Relaxed point defects in Ag2ZnGeTe4 (I-4)

Each is one defect in a periodic cell, named by the atoms that it adds and removes. Nearby atoms may have rearranged, and its site needn't be the most stable one. Unless it was free, the lattice is the bulk crystal's, which may come from another functional.

Ag in place of one Zn atom (Ag13Ge6Te24Zn5, charge -1), relaxed in r2SCAN:
48
Lattice="-9.5304 3.1768 -6.0511 -3.1768 9.5304 6.0511 3.1768 9.5304 -6.0511" pbc="T T T"
Ag -6.354 12.715 -12.073
Ag -6.36 9.494 -9.106
Ge -3.16 12.645 -9.111
Te -7.975 7.823 -7.552
Te -4.72 11.202 -7.648
Te -8.03 14.224 -7.617
Zn -6.356 6.351 -6.058
Ag -3.216 9.528 -6.083
Ag -6.384 12.695 -6.059
Zn -0.048 12.709 -6.065
Zn -6.34 19.033 -6.059
Ag -3.145 15.872 -5.991
Te -4.914 7.97 -4.55
Te -1.522 11.095 -4.582
Te -7.787 17.419 -4.551
Te -7.793 4.731 -4.542
Te 1.439 7.988 -4.53
Te -7.872 11.037 -4.47
Te -4.85 14.336 -4.488
Ag -9.551 6.36 -3.048
Ag -3.189 6.363 -3.018
Ge -6.407 9.494 -3.011
Ge -0.03 9.585 -3.046
Ag -9.546 12.71 -2.987
Ag -3.15 12.718 -2.996
Ge -6.293 15.89 -3.024
Ge 0.003 15.883 -3.018
Te -1.572 1.719 -1.494
Te -4.809 4.635 -1.529
Te -7.921 7.997 -1.475
Te -1.559 8.071 -1.52
Te -11.151 10.986 -1.471
Te -4.791 10.968 -1.524
Te -7.904 14.445 -1.516
Te -1.569 14.449 -1.481
Te -4.777 17.379 -1.48
Ag -0.008 6.35 0.016
Zn -3.167 9.535 -0.022
Ag -6.309 12.732 -0.037
Ag -0.008 12.716 -0.005
Zn -3.18 15.915 0.006
Te -8.02 11.137 1.44
Te -1.753 4.79 1.484
Te -4.613 7.935 1.518
Te -1.712 11.144 1.505
Te -4.629 14.279 1.512
Ag -6.352 9.539 3.027
Ge -3.176 12.7 3.025

Zn in place of one Te atom (Ag12Ge6Te23Zn7, charge -2), loosely relaxed in r2SCAN:
48
Lattice="-9.5304 3.1768 -6.0511 -3.1768 9.5304 6.0511 3.1768 9.5304 -6.0511" pbc="T T T"
Ge -3.199 12.672 -9.121
Ag -6.448 15.804 -9.028
Ag -6.704 9.596 -8.933
Te -4.817 11.246 -7.654
Te -8.06 14.106 -7.536
Te -8.091 7.788 -7.381
Ag -3.269 9.543 -6.205
Zn -6.232 6.366 -6.083
Zn -6.157 12.846 -6.075
Ag -9.524 9.749 -5.982
Ag -9.531 15.939 -6.043
Zn -6.544 18.917 -5.796
Zn -5.524 15.012 -5.406
Te -1.485 11.07 -4.711
Te -7.658 11.245 -4.661
Te -4.882 8.02 -4.596
Te 1.399 8.031 -4.592
Te -7.774 4.814 -4.525
Te -8.095 17.512 -4.263
Ge -6.281 15.846 -3.183
Ag -3.235 6.382 -3.105
Ge -0.091 9.572 -3.067
Ag -9.447 12.671 -3.099
Ge -6.593 9.407 -2.964
Ag -2.733 12.419 -2.72
Te -4.66 4.501 -1.582
Te -1.651 8.079 -1.559
Te -4.799 11.032 -1.616
Te -7.897 14.434 -1.568
Te -4.817 17.388 -1.55
Te -1.5 1.653 -1.519
Te -11.002 10.951 -1.492
Te -1.579 14.516 -1.49
Te -8.228 7.561 -0.903
Ag -5.883 6.422 -0.216
Zn -3.215 9.639 -0.073
Ag -6.341 12.707 -0.061
Zn -3.038 3.141 0.023
Ag -12.57 12.676 0.015
Zn -3.281 15.961 -0.009
Te -8.102 11.136 1.437
Te -1.648 4.836 1.51
Te -1.697 11.135 1.514
Te -4.641 14.253 1.498
Te -4.575 7.989 1.553
Ge -3.118 6.386 3.048
Ag -6.401 9.586 3.03
Ge -3.149 12.709 3.025

Zn in place of one Te atom (Ag12Ge6Te23Zn7, charge -4), relaxed in r2SCAN:
48
Lattice="-9.5304 3.1768 -6.0511 -3.1768 9.5304 6.0511 3.1768 9.5304 -6.0511" pbc="T T T"
Ag -6.837 9.808 -8.944
Ag -6.341 15.901 -8.785
Te -4.732 11.193 -7.664
Te -8.117 7.803 -7.448
Te -7.51 14.234 -6.888
Ag -3.102 9.503 -6.157
Zn 0.039 12.628 -6.052
Zn -6.337 6.372 -6.028
Zn -6.518 18.813 -5.825
Zn -5.678 12.581 -5.663
Ag -2.864 15.158 -5.617
Zn -5.42 14.942 -5.116
Te 1.263 8.061 -4.72
Te -4.927 8.07 -4.628
Te -7.65 11.176 -4.61
Te -1.607 11.227 -4.622
Te -7.833 4.811 -4.452
Te -8.233 17.674 -4.255
Ag -3.731 13.125 -3.908
Ag -3.127 6.532 -3.188
Ge -6.525 15.916 -3.208
Ge -6.313 3.164 -3.05
Ag -9.493 12.678 -3.12
Ge 0.14 9.865 -2.94
Ge -6.544 9.425 -2.845
Te -4.695 11.173 -1.822
Te -1.683 14.289 -1.791
Te -4.597 4.617 -1.661
Te -1.567 8.174 -1.584
Te -4.83 17.28 -1.625
Te -1.5 1.61 -1.521
Te -10.991 10.881 -1.51
Te -7.99 14.437 -1.512
Te -7.942 7.549 -0.659
Zn -3.24 9.652 -0.211
Zn -3.147 15.815 -0.182
Ag -6.309 12.644 -0.126
Ag -12.553 12.598 0.041
Ag -0.004 12.841 -0.045
Ag -0.066 6.539 0.078
Te -4.623 7.88 1.382
Te -8.1 11.117 1.416
Te -1.736 11.15 1.443
Te -4.64 14.263 1.441
Te -1.61 4.737 1.568
Ge -3.154 6.352 2.995
Ag -6.357 9.498 2.964
Ge -3.201 12.689 2.989

Zn in place of one Te atom (Ag12Ge6Te23Zn7, charge +1, atomic moments summing to 0.7 μB), loosely relaxed in r2SCAN:
48
Lattice="-9.5304 3.1768 -6.0511 -3.1768 9.5304 6.0511 3.1768 9.5304 -6.0511" pbc="T T T"
Ag -6.392 9.465 -9.143
Ag -6.367 15.877 -9.066
Te -4.692 11.137 -7.648
Te -7.989 7.839 -7.544
Te -7.931 14.185 -7.473
Zn -6.247 12.592 -6.152
Zn -6.376 6.361 -6.063
Ag -9.5 9.615 -6.032
Zn -6.416 19.063 -6.038
Ag -3.182 9.576 -5.95
Te 1.473 7.984 -4.552
Zn -4.771 14.216 -4.591
Te -7.792 17.39 -4.557
Te -7.818 4.746 -4.539
Te -4.892 7.944 -4.544
Te -1.385 11.088 -4.536
Te -7.75 11.155 -4.523
Ge -6.344 3.155 -3.069
Ge -6.225 15.83 -3.069
Ag -3.202 6.325 -3.005
Ge -6.342 9.51 -3.02
Ge 0.041 9.516 -2.96
Ag -9.531 12.741 -3.001
Ag -3.103 12.666 -3.036
Ag -3.225 19.056 -2.995
Te -1.56 1.697 -1.529
Te -4.785 4.572 -1.483
Te -7.944 8.056 -1.472
Te -1.6 8.081 -1.494
Te -11.155 11.004 -1.526
Te -4.809 11.068 -1.549
Te -7.92 14.48 -1.541
Te -1.647 14.461 -1.545
Te -4.84 17.41 -1.462
Ag -6.306 6.317 -0.075
Zn -3.1 3.168 0.011
Zn -3.221 9.571 -0.011
Ag -12.689 12.721 -0.007
Ag -6.407 12.749 -0.035
Ag -0.065 12.742 -0.005
Zn -3.247 15.95 0.026
Te -1.683 4.823 1.497
Te -4.704 7.913 1.509
Te -8.062 11.132 1.467
Te -1.74 11.146 1.51
Te -4.668 14.269 1.498
Ge -3.189 6.359 3.004
Ge -3.194 12.723 3.02

Zn in place of one Te atom (Ag12Ge6Te23Zn7, charge -1, atomic moments summing to 0.6 μB), loosely relaxed in r2SCAN:
48
Lattice="-9.5304 3.1768 -6.0511 -3.1768 9.5304 6.0511 3.1768 9.5304 -6.0511" pbc="T T T"
Ge -3.189 12.652 -9.135
Ag -6.468 15.794 -9.069
Ag -6.616 9.577 -8.945
Te -4.781 11.236 -7.638
Te -8.081 14.11 -7.553
Te -8.068 7.787 -7.424
Zn -6.278 6.329 -6.102
Ag -3.291 9.54 -6.106
Zn -6.147 12.878 -6.146
Ag -9.479 9.744 -5.988
Ag -9.516 15.96 -6.035
Zn -6.501 18.906 -5.881
Zn -5.39 15.017 -5.419
Te -1.497 11.08 -4.665
Te -4.939 7.989 -4.57
Te 1.42 8.013 -4.566
Te -7.666 11.293 -4.634
Te -7.788 4.773 -4.529
Te -7.999 17.489 -4.303
Ag -3.259 6.365 -3.092
Ge -0.099 9.534 -3.066
Ge -6.191 15.835 -3.145
Ge -6.527 9.48 -2.996
Ag -9.487 12.708 -3.049
Ag -3.249 19.114 -2.976
Ag -2.835 12.473 -2.745
Te -4.705 4.5 -1.566
Te -4.823 11.02 -1.553
Te -7.869 14.447 -1.568
Te -1.508 1.667 -1.513
Te -1.657 8.052 -1.547
Te -11.043 10.942 -1.505
Te -1.597 14.512 -1.497
Te -4.83 17.416 -1.477
Te -8.128 7.67 -1.117
Ag -5.945 6.361 -0.135
Zn -3.075 3.137 0.01
Zn -3.217 9.595 -0.043
Ag -12.6 12.663 0.01
Ag -6.367 12.734 -0.037
Zn -3.275 15.976 0
Te -8.094 11.114 1.429
Te -1.671 4.837 1.481
Te -1.707 11.152 1.501
Te -4.644 14.269 1.501
Te -4.618 7.971 1.584
Ge -3.135 6.364 3.037
Ge -3.165 12.717 3.017

Zn in place of one Te atom (Ag12Ge6Te23Zn7, charge -3, atomic moments summing to 0.6 μB), loosely relaxed in r2SCAN:
48
Lattice="-9.5304 3.1768 -6.0511 -3.1768 9.5304 6.0511 3.1768 9.5304 -6.0511" pbc="T T T"
Ag -6.345 15.894 -8.968
Ag -6.808 9.768 -8.925
Te -4.697 11.165 -7.641
Te -8.125 7.8 -7.43
Te -7.557 14.264 -7.063
Zn -6.323 6.382 -6.042
Ag -3.078 9.565 -6.022
Zn -6.521 18.815 -5.843
Zn -5.69 12.622 -5.718
Ag -2.87 15.186 -5.656
Zn -5.417 14.956 -5.071
Te 1.296 8.086 -4.654
Te -4.938 8.067 -4.601
Te -7.627 11.203 -4.609
Te -7.793 4.769 -4.492
Te -1.525 11.277 -4.524
Te -8.228 17.652 -4.267
Ag -3.746 13.123 -3.903
Ag -3.164 6.474 -3.199
Ge -6.503 15.959 -3.157
Ge -6.296 3.122 -3.069
Ag -9.485 12.685 -3.118
Ge 0.096 9.778 -2.872
Ge -6.547 9.436 -2.835
Te -4.693 11.168 -1.817
Te -4.602 4.564 -1.653
Te -1.686 14.34 -1.743
Te -1.625 8.145 -1.578
Te -4.84 17.345 -1.565
Te -1.493 1.596 -1.536
Te -11.002 10.881 -1.525
Te -7.972 14.451 -1.519
Te -8.061 7.462 -0.743
Zn -3.261 9.659 -0.181
Ag -6.311 12.648 -0.144
Zn -3.176 15.862 -0.131
Zn -3.085 3.091 -0.012
Ag -12.558 12.598 0.021
Ag -0.021 12.807 -0.032
Ag -0.031 6.598 0.059
Te -4.623 7.858 1.413
Te -8.08 11.088 1.387
Te -4.643 14.254 1.441
Te -1.613 4.79 1.508
Te -1.739 11.136 1.457
Ge -3.15 6.34 3.003
Ag -6.357 9.488 2.964
Ge -3.196 12.693 2.995

Zn in place of one Ag atom (Ag11Ge6Te24Zn7, charge +1), relaxed in r2SCAN:
48
Lattice="-9.5304 3.1768 -6.0511 -3.1768 9.5304 6.0511 3.1768 9.5304 -6.0511" pbc="T T T"
Ag -6.348 9.543 -9.083
Ge -3.2 12.647 -9.073
Te -7.965 7.84 -7.562
Te -4.758 11.218 -7.524
Te -7.955 14.191 -7.55
Zn -6.37 6.345 -6.104
Ag -9.521 9.546 -6.043
Ag -3.193 9.49 -6.025
Zn -6.37 12.707 -6.039
Zn -0.03 12.71 -6.03
Ag -9.509 15.898 -6.04
Zn -6.349 19.07 -6.024
Te -7.87 4.681 -4.594
Te 1.507 8.005 -4.601
Te -4.892 14.323 -4.561
Te -4.934 7.931 -4.541
Te -7.834 11.103 -4.526
Te -1.484 11.088 -4.547
Te -7.809 17.45 -4.533
Ag -9.556 6.353 -3.052
Ag -3.18 6.353 -3.02
Ge -6.374 9.522 -3.031
Ge 0.02 9.575 -3.036
Ag -9.543 12.723 -2.999
Ag -3.205 12.705 -3.023
Ge -6.347 15.871 -3.03
Ge -0.054 15.897 -3.037
Ag -3.157 19.049 -2.998
Te -1.514 1.674 -1.451
Te -4.809 4.625 -1.532
Te -7.961 8.069 -1.523
Te -1.529 8.064 -1.548
Te -11.2 11.046 -1.458
Te -4.803 10.986 -1.51
Te -7.904 14.408 -1.497
Te -1.568 14.397 -1.515
Te -4.791 17.343 -1.497
Zn -3.166 9.525 -0.052
Ag -6.361 6.359 -0.022
Ag -6.318 12.719 0.02
Zn -3.172 15.865 -0.037
Zn -0.01 19.053 -0.002
Te -1.736 4.826 1.499
Te -4.65 7.935 1.473
Te -8.044 11.141 1.514
Te -1.696 11.122 1.473
Te -4.604 14.263 1.538
Ge -3.118 12.686 3.016

Zn in place of one Ge atom (Ag12Ge5Te24Zn7, charge -2), relaxed in r2SCAN:
48
Lattice="-9.5304 3.1768 -6.0511 -3.1768 9.5304 6.0511 3.1768 9.5304 -6.0511" pbc="T T T"
Ag -6.339 12.7 -12.089
Ag -6.333 9.468 -9.107
Ge -3.174 12.667 -9.081
Ag -6.38 15.891 -9.001
Te -4.731 11.197 -7.573
Te -7.957 7.804 -7.528
Te -7.974 14.152 -7.487
Zn -6.336 6.247 -6.077
Ag -3.122 9.517 -6.051
Ag -9.518 9.543 -6.042
Zn -6.25 12.714 -6.036
Ag -3.186 15.828 -6.046
Ag -9.526 15.947 -6.048
Zn -6.461 19.052 -6.043
Te -4.913 7.965 -4.589
Te -7.795 11.105 -4.552
Te -7.809 17.447 -4.556
Te -7.84 4.74 -4.485
Te 1.486 7.952 -4.516
Te -1.442 11.103 -4.518
Te -4.891 14.301 -4.544
Ag -3.166 6.361 -3.077
Ag -3.207 12.713 -3.052
Ge -6.366 9.506 -3.036
Ge 0.038 9.54 -3.027
Ag -9.514 12.745 -3.018
Zn -6.352 15.874 -3.034
Ge -0.031 15.88 -3.026
Ag -3.203 19.046 -2.975
Te -11.155 11.022 -1.561
Te -1.549 1.711 -1.519
Te -4.764 4.631 -1.543
Te -7.924 8.084 -1.465
Te -1.566 8.074 -1.524
Te -4.806 10.99 -1.505
Te -7.927 14.414 -1.515
Te -1.607 14.434 -1.52
Te -4.791 17.344 -1.512
Zn -3.176 3.169 -0.013
Zn -3.197 9.53 -0.01
Ag -6.391 12.723 -0.002
Zn -3.197 15.979 -0.041
Te -1.718 4.789 1.509
Te -4.655 7.913 1.491
Te -8.083 11.114 1.492
Te -1.721 11.157 1.473
Te -4.612 14.268 1.463
Ge -3.164 12.725 3.013

Zn in place of one Ge atom (Ag12Ge5Te24Zn7, charge -1, atomic moments summing to 0.7 μB), relaxed in r2SCAN:
48
Lattice="-9.5304 3.1768 -6.0511 -3.1768 9.5304 6.0511 3.1768 9.5304 -6.0511" pbc="T T T"
Ag -6.326 9.465 -9.103
Ge -3.177 12.672 -9.068
Ag -6.382 15.891 -9.013
Te -4.732 11.19 -7.564
Te -7.942 7.801 -7.531
Te -7.975 14.163 -7.492
Ag -9.512 9.542 -6.055
Ag -3.115 9.514 -6.051
Ag -3.183 15.827 -6.069
Zn -6.343 6.252 -6.042
Zn -6.261 12.718 -6.023
Zn -6.452 19.049 -6.039
Te -4.905 7.971 -4.588
Te -7.798 11.102 -4.556
Te -4.892 14.329 -4.552
Te -7.812 17.424 -4.572
Te -7.846 4.732 -4.482
Te 1.502 7.961 -4.512
Te -1.437 11.098 -4.525
Ag -3.167 6.355 -3.089
Ag -3.208 12.711 -3.062
Ge -6.367 9.507 -3.035
Ge 0.032 9.532 -3.01
Ag -9.516 12.736 -3.031
Zn -6.353 15.87 -2.986
Ge -0.02 15.881 -3.032
Ag -3.195 19.051 -2.998
Te -11.151 11.022 -1.556
Te -1.556 1.708 -1.517
Te -4.756 4.634 -1.542
Te -7.925 8.079 -1.473
Te -1.579 8.065 -1.525
Te -4.807 11.007 -1.515
Te -7.949 14.412 -1.513
Te -1.623 14.441 -1.532
Te -4.766 17.35 -1.515
Zn -3.17 3.177 -0.003
Zn -3.196 9.535 -0.001
Ag -12.692 12.703 0.003
Ag -6.407 12.712 -0.005
Ag -0.019 12.771 -0.012
Zn -3.189 15.977 -0.005
Te -1.705 4.794 1.504
Te -4.659 7.911 1.485
Te -8.09 11.115 1.497
Te -1.716 11.16 1.479
Te -4.616 14.258 1.457
Ge -3.166 12.722 3.026

Ge in place of one Te atom (Ag12Ge7Te23Zn6, charge -2), loosely relaxed in r2SCAN:
48
Lattice="-9.5304 3.1768 -6.0511 -3.1768 9.5304 6.0511 3.1768 9.5304 -6.0511" pbc="T T T"
Ge -3.177 12.679 -9.07
Ag -6.351 9.516 -9.042
Ag -6.358 15.899 -8.994
Te -8.001 7.818 -7.53
Te -4.791 11.286 -7.549
Te -7.913 14.143 -7.487
Zn -6.326 6.333 -6.082
Ag -3.2 9.54 -6.115
Zn -0.027 12.699 -6.057
Ag -9.494 15.933 -6.089
Zn -6.364 18.96 -6.03
Ag -9.491 22.213 -6.027
Zn -6.223 12.865 -5.896
Ag -3.182 15.745 -5.831
Te 1.458 7.941 -4.551
Te -4.923 7.997 -4.569
Te -7.818 11.136 -4.613
Te -1.501 11.099 -4.562
Ge -4.795 14.284 -4.603
Te -7.801 4.757 -4.52
Te -7.808 17.427 -4.471
Ag -3.276 12.809 -3.168
Ge -6.187 15.715 -3.202
Ag -3.209 6.379 -3.053
Ge -6.457 9.516 -3.022
Ge 0.024 9.573 -3.038
Ag -9.513 12.705 -3.046
Ag -3.188 19.052 -3.013
Te -1.594 8.088 -1.552
Te -4.805 11.028 -1.576
Te -7.916 14.45 -1.558
Te -1.549 1.702 -1.5
Te -4.788 4.656 -1.512
Te -11.087 10.975 -1.496
Te -1.611 14.418 -1.534
Te -4.829 17.333 -1.544
Te -7.845 7.929 -1.36
Zn -3.192 9.579 -0.056
Ag -0.039 6.384 0.003
Ag -6.371 12.729 -0.04
Zn -3.205 15.925 -0.044
Te -1.711 4.767 1.519
Te -4.595 7.949 1.498
Te -8.068 11.131 1.48
Te -1.7 11.164 1.47
Te -4.646 14.276 1.491
Ge -3.168 6.359 3.038
Ge -3.176 12.706 3.003

Ge in place of one Te atom (Ag12Ge7Te23Zn6, charge -1, atomic moments summing to 0.6 μB), relaxed in r2SCAN:
48
Lattice="-9.5304 3.1768 -6.0511 -3.1768 9.5304 6.0511 3.1768 9.5304 -6.0511" pbc="T T T"
Ag -6.344 9.514 -9.063
Ge -3.178 12.686 -9.064
Ag -6.364 15.882 -8.981
Te -4.789 11.28 -7.553
Te -7.985 7.822 -7.549
Te -7.962 14.139 -7.475
Zn -6.349 6.328 -6.079
Ag -3.203 9.547 -6.109
Zn -6.365 18.997 -6.02
Zn -6.274 12.812 -5.883
Ag -3.18 15.746 -5.829
Te -4.91 7.974 -4.574
Te 1.464 7.953 -4.554
Te -7.827 11.07 -4.56
Te -1.472 11.089 -4.575
Ge -4.856 14.3 -4.624
Te -7.811 4.757 -4.51
Te -7.791 17.41 -4.501
Ag -3.212 12.841 -3.195
Ge -6.226 15.717 -3.151
Ag -3.192 6.362 -3.045
Ge -6.392 9.493 -3.021
Ge 0.022 9.554 -3.035
Ag -9.52 12.709 -3.037
Ag -3.182 19.038 -3.005
Te -4.794 11.068 -1.612
Te -1.602 14.458 -1.555
Te -1.542 1.697 -1.511
Te -4.788 4.653 -1.502
Te -1.586 8.089 -1.536
Te -11.103 10.978 -1.499
Te -7.917 14.427 -1.531
Te -4.84 17.336 -1.533
Te -7.85 7.982 -1.381
Zn -3.181 9.613 -0.072
Zn -3.178 3.165 -0.022
Ag -0.041 6.363 -0.007
Ag -12.664 12.694 0.021
Ag -6.37 12.701 -0.018
Ag 0.003 12.783 -0.04
Zn -3.212 15.936 -0.034
Te -1.708 4.763 1.524
Te -4.595 7.956 1.477
Te -8.07 11.127 1.503
Te -1.696 11.168 1.473
Te -4.64 14.27 1.483
Ge -3.157 6.375 3.012
Ge -3.174 12.708 3.003

Ge in place of one Ag atom (Ag11Ge7Te24Zn6, charge +3), relaxed in r2SCAN:
48
Lattice="-9.5304 3.1768 -6.0511 -3.1768 9.5304 6.0511 3.1768 9.5304 -6.0511" pbc="T T T"
Ag -6.371 9.532 -9.073
Ge -3.156 12.671 -8.959
Te -7.987 7.839 -7.575
Te -7.931 14.223 -7.558
Te -4.762 11.207 -7.527
Zn -6.34 6.433 -6.119
Ag -3.153 9.511 -6.052
Zn 0.001 12.588 -6.113
Ag -9.522 9.512 -6.021
Zn -6.275 12.715 -6.012
Ag -3.193 15.875 -5.998
Zn -6.439 19.051 -5.991
Te -4.848 7.928 -4.56
Te 1.484 7.964 -4.576
Te -7.838 11.115 -4.573
Te -7.819 4.763 -4.524
Te -1.49 11.098 -4.53
Te -4.893 14.335 -4.491
Te -7.861 17.429 -4.523
Ge -6.328 9.528 -3.149
Ge -0.003 9.504 -3.105
Ge -9.515 6.337 -3.034
Ag -3.132 6.35 -2.989
Ag -9.537 12.736 -3.012
Ag -3.217 12.68 -3.001
Ge -6.396 15.884 -3.001
Ge -0.025 15.893 -2.933
Te -1.542 1.681 -1.596
Te -4.765 4.669 -1.453
Te -7.953 8.026 -1.535
Te -1.516 8.09 -1.481
Te -4.869 10.943 -1.505
Te -11.125 11.021 -1.487
Te -7.93 14.392 -1.472
Te -1.613 14.41 -1.494
Te -4.797 17.373 -1.545
Ag -0.014 0.039 0
Zn -3.172 9.551 -0.033
Ag -6.319 12.711 0.017
Ag -0.012 12.727 -0.038
Zn -3.211 15.922 -0.017
Te -1.678 4.728 1.532
Te -4.592 7.89 1.499
Te -1.695 11.131 1.466
Te -8.111 11.208 1.484
Te -4.639 14.291 1.494
Ag -6.386 9.531 2.977
Ge -3.15 12.723 2.966

Ge in place of one Ag atom (Ag11Ge7Te24Zn6, charge +2, atomic moments summing to 0.7 μB), relaxed in r2SCAN:
48
Lattice="-9.5304 3.1768 -6.0511 -3.1768 9.5304 6.0511 3.1768 9.5304 -6.0511" pbc="T T T"
Ag -6.376 9.53 -9.069
Ge -3.13 12.643 -9.005
Te -7.979 7.827 -7.555
Te -4.749 11.204 -7.544
Te -7.956 14.173 -7.538
Zn -6.321 6.412 -6.107
Zn -0.006 12.627 -6.1
Ag -9.535 3.21 -6.036
Ag -9.516 9.523 -6.028
Ag -3.158 9.518 -6.041
Zn -6.286 12.692 -6.021
Ag -3.196 15.862 -6.027
Zn -6.441 19.066 -6.009
Te 1.475 7.964 -4.566
Te -7.826 11.107 -4.556
Te -7.748 4.707 -4.543
Te -4.858 7.941 -4.547
Te -1.477 11.097 -4.532
Te -4.896 14.326 -4.513
Te -7.849 17.435 -4.525
Ge -9.53 6.337 -3.079
Ge -6.331 9.532 -3.1
Ge -0.01 9.5 -3.079
Ag -3.152 6.341 -2.996
Ag -9.537 12.733 -3.024
Ag -3.195 12.696 -3.006
Ge -6.375 15.886 -3.011
Ge -0.055 15.926 -2.969
Te -1.548 1.691 -1.553
Te -4.779 4.647 -1.476
Te -7.945 8.056 -1.514
Te -1.541 8.075 -1.49
Te -11.144 11.025 -1.503
Te -4.828 10.971 -1.504
Te -7.92 14.402 -1.496
Te -1.602 14.427 -1.495
Te -4.797 17.364 -1.522
Zn -3.171 9.549 -0.02
Ag -6.325 12.719 0.009
Ag -0.005 12.737 -0.029
Zn -3.21 15.908 -0.003
Te -1.757 4.812 1.504
Te -4.638 7.918 1.485
Te -1.703 11.147 1.478
Te -8.069 11.153 1.476
Te -4.638 14.28 1.509
Ag -6.374 9.524 3.002
Ge -3.162 12.714 2.995

Ge in place of one Zn atom (Ag12Ge7Te24Zn5, charge +2), relaxed in r2SCAN:
48
Lattice="-9.5304 3.1768 -6.0511 -3.1768 9.5304 6.0511 3.1768 9.5304 -6.0511" pbc="T T T"
Ag -6.418 9.506 -9.088
Te -4.751 11.209 -7.578
Te -7.97 14.175 -7.569
Te -7.981 7.813 -7.549
Zn -6.381 6.362 -6.055
Ge -6.365 12.696 -6.061
Ag -3.149 9.527 -6.01
Ag -9.538 15.91 -6.015
Te -7.835 4.742 -4.555
Te 1.478 7.949 -4.603
Te -4.886 7.956 -4.558
Te -7.85 11.105 -4.506
Te -1.414 11.099 -4.537
Te -4.885 14.325 -4.544
Te -7.825 17.472 -4.544
Ge -6.325 3.24 -3.055
Ge -0.023 9.432 -3.069
Ag -3.179 6.345 -3.023
Ag -9.502 6.365 -3.017
Ge -6.287 9.504 -2.997
Ag -3.158 12.67 -3.019
Ag -9.577 12.762 -2.994
Ge -6.426 15.907 -2.986
Te -1.55 1.7 -1.526
Te -4.775 4.64 -1.486
Te -7.927 8.098 -1.509
Te -1.59 8.059 -1.494
Te -11.146 10.986 -1.529
Te -4.797 11.029 -1.482
Te -7.931 14.404 -1.467
Te -1.566 14.399 -1.532
Te -4.791 17.352 -1.522
Zn -3.131 3.167 -0.032
Ag -6.34 6.364 -0.037
Ag -0.013 6.355 -0.007
Zn -3.199 9.539 0.002
Zn -9.54 9.559 -0.008
Ag -12.686 12.706 -0.031
Ag -6.355 12.703 0.049
Zn -3.191 15.857 -0.027
Te -1.696 4.771 1.511
Te -4.653 7.908 1.501
Te -8.088 11.139 1.528
Te -1.73 11.148 1.489
Te -4.641 14.279 1.508
Ge -3.182 6.34 2.998
Ag -6.344 9.534 3.03
Ge -3.184 12.709 3.012

One Ag vacancy (Ag23Ge12Te48Zn12, charge -1), relaxed in r2SCAN:
95
Lattice="-9.5304 -9.5304 -6.0511 9.5304 -9.5304 -6.0511 6.3536 -6.3536 12.1022" pbc="T T T"
Te 1.627 -17.702 -10.773
Ag 0.079 -15.993 -9.197
Te 1.615 -20.519 -7.585
Te 1.601 -14.199 -7.615
Te -4.759 -14.139 -7.545
Zn 0.006 -19.049 -6.079
Ag 3.186 -15.858 -6.056
Zn 0.004 -12.742 -6.077
Zn -6.399 -12.625 -6.108
Ag 3.197 -9.549 -6.063
Zn 6.445 -12.661 -6.005
Te 7.904 -10.888 -4.72
Te -1.469 -14.331 -4.553
Te 4.919 -14.29 -4.556
Te 1.462 -11.109 -4.565
Te -1.464 -7.976 -4.562
Te 4.883 -20.679 -4.54
Te 1.471 -17.441 -4.55
Te -4.885 -11.103 -4.537
Te 4.88 -7.962 -4.535
Ag 9.452 -12.597 -3.14
Ge 6.38 -9.555 -3.073
Ge -6.375 -9.5 -3.073
Ag 3.183 -19.054 -3.013
Ge -0.005 -15.89 -3.025
Ge 6.356 -15.863 -3.019
Ag -3.178 -12.718 -3.022
Ag 3.182 -12.709 -3.026
Ge 0.001 -9.539 -3.035
Ag -3.188 -6.351 -3.042
Ag 3.177 -6.352 -3.014
Te -1.562 -17.352 -1.497
Te 4.794 -17.327 -1.485
Te 1.55 -14.415 -1.507
Te 7.949 -14.387 -1.54
Te -1.561 -10.995 -1.502
Te 4.812 -10.997 -1.518
Te -4.803 -8.066 -1.519
Te 1.556 -8.077 -1.502
Te 7.913 -8.062 -1.535
Te -1.567 -4.653 -1.523
Te 4.999 -23.783 -1.337
Ag 0.021 -19.061 0.003
Ag 6.346 -19.073 0.015
Zn 3.144 -15.883 0.017
Zn 9.552 -15.855 -0.002
Ag -0.016 -12.713 0.028
Ag 6.362 -12.716 0
Ag 12.695 -12.697 -0.009
Zn -3.189 -9.529 -0.002
Zn 3.194 -9.536 -0.009
Ag 6.345 -6.357 -0.023
Ag 0.014 -6.337 0.013
Te 4.625 -20.649 1.501
Te 8.078 -17.486 1.49
Te -1.725 -14.274 1.534
Te 4.632 -14.269 1.506
Te 11.033 -14.282 1.546
Te 1.724 -11.14 1.501
Te 8.084 -11.14 1.496
Te -1.722 -7.906 1.504
Te 4.64 -7.915 1.504
Te 1.723 -4.758 1.503
Te 1.683 -17.478 1.55
Ge 3.174 -19.073 3.017
Ge 9.542 -19.054 3.022
Ag 6.358 -15.883 3.026
Ge 3.168 -12.711 3.04
Ge 9.551 -12.698 3.027
Ag 0.007 -9.519 3.025
Ag 6.352 -9.537 3.024
Ge 3.173 -6.337 3.017
Ag -0.116 -15.969 3.14
Ag 12.813 -15.805 3.145
Ge -3.209 -12.721 3.067
Te 4.738 -17.611 4.541
Te 11.123 -17.616 4.542
Te 1.583 -14.164 4.541
Te 7.982 -14.163 4.546
Te -1.607 -11.235 4.532
Te 1.626 -7.808 4.548
Te 11.124 -11.266 4.56
Te 4.738 -11.246 4.555
Te 4.741 -4.899 4.556
Ag 3.159 -15.881 6.031
Zn 12.753 -12.795 5.998
Zn -0.086 -12.755 6.095
Zn 6.367 -12.701 6.058
Ag 3.173 -9.531 6.077
Zn 6.345 -6.363 6.075
Te 1.426 -11.115 7.537
Te 7.824 -11.08 7.568
Te 4.884 -7.973 7.584
Ge 6.383 -9.511 9.12
Te 7.705 -7.985 10.768
